Relaxed crystal structures

TlCu(SO4)2 (P-3), relaxed in r2SCAN:
{"group": "P-3", "cell": {"a": 4.74, "c": 8.404}, "sites": [["Tl", "1a", 0, 0, 0], ["Cu", "1b", 0, 0, 0.5], ["S", "2d", "1/3", "2/3", 0.3016], ["O", "2d", "1/3", "2/3", 0.1274], ["O", "6g", 0.0514, 0.3561, 0.3581]]}

KCuCoS2 (Cccm), relaxed in r2SCAN:
{"group": "Cccm", "cell": {"a": 13.001, "b": 5.469, "c": 5.5}, "sites": [["K", "4f", 0.25, 0.75, 0], ["Co", "4a", 0, 0, 0.25], ["Cu", "4b", 0, 0.5, 0.25], ["S", "8l", 0.1009, 0.2389, 0]]}

NaCuMnS2 (P4/nmm), relaxed in r2SCAN:
{"group": "P4/nmm", "origin": 2, "cell": {"a": 3.907, "c": 13.169}, "sites": [["Cu", "2a", 0.75, 0.25, 0], ["Mn", "2b", 0.75, 0.25, 0.5], ["S", "2c", 0.25, 0.25, 0.1067], ["Na", "2c", 0.25, 0.25, 0.821], ["S", "2c", 0.25, 0.25, 0.6014]]}

TlCuMnS2 (P4/nmm), relaxed in r2SCAN:
{"group": "P4/nmm", "origin": 2, "cell": {"a": 3.96, "c": 13.805}, "sites": [["Cu", "2a", 0.75, 0.25, 0], ["Mn", "2b", 0.75, 0.25, 0.5], ["S", "2c", 0.25, 0.25, 0.0981], ["Tl", "2c", 0.25, 0.25, 0.7994], ["S", "2c", 0.25, 0.25, 0.4047]]}

KCuMn3S4 (Cmme), relaxed in r2SCAN:
{"group": "Cmme", "cell": {"a": 5.637, "b": 13.439, "c": 11.181}, "sites": [["Cu", "4a", 0.25, 0, 0], ["Mn", "4b", 0.25, 0, 0.5], ["Mn", "8l", 0.25, 0, 0.2425], ["S", "8m", 0, 0.1008, 0.1224], ["S", "8m", 0, 0.9033, 0.3725], ["K", "4g", 0, 0.25, 0.8657]]}

KCuMn3S4 (Cmme), relaxed in r2SCAN:
{"group": "Cmme", "cell": {"a": 5.93, "b": 13.425, "c": 11.489}, "sites": [["Cu", "4a", 0.25, 0, 0], ["Mn", "4b", 0.25, 0, 0.5], ["Mn", "8l", 0.25, 0, 0.2325], ["S", "8m", 0, 0.1009, 0.115], ["S", "8m", 0, 0.9065, 0.3679], ["K", "4g", 0, 0.25, 0.8696]]}

RbCuMn3S4 (Cmme), relaxed in r2SCAN:
{"group": "Cmme", "cell": {"a": 5.671, "b": 13.989, "c": 11.206}, "sites": [["Cu", "4a", 0.25, 0, 0], ["Mn", "4b", 0.25, 0, 0.5], ["Mn", "8l", 0.25, 0, 0.242], ["S", "8m", 0, 0.0965, 0.1224], ["S", "8m", 0, 0.9078, 0.3727], ["Rb", "4g", 0, 0.25, 0.863]]}

TlCuMn3S4 (Cmme), relaxed in r2SCAN:
{"group": "Cmme", "cell": {"a": 5.659, "b": 13.231, "c": 11.242}, "sites": [["Cu", "4a", 0.25, 0, 0], ["Mn", "4b", 0.25, 0, 0.5], ["Mn", "8l", 0.25, 0, 0.2433], ["S", "8m", 0, 0.1008, 0.1229], ["S", "8m", 0, 0.9025, 0.3728], ["Tl", "4g", 0, 0.25, 0.8751]]}

RbCuMn3S4 (P2/m), relaxed in r2SCAN:
{"group": "P2/m", "cell": {"a": 5.593, "b": 5.624, "c": 14.302, "beta": 90.71}, "sites": [["Mn", "2i", 0, 0.2531, 0], ["Cu", "2j", 0.5, 0.252, 0], ["Mn", "2k", 0, 0.2502, 0.5], ["Mn", "2l", 0.5, 0.2502, 0.5], ["S", "2m", 0.2503, 0, 0.0915], ["S", "2n", 0.7535, 0.5, 0.0933], ["S", "2m", 0.2471, 0, 0.4076], ["S", "2n", 0.7471, 0.5, 0.4077], ["Rb", "2m", 0.7423, 0, 0.2245]]}
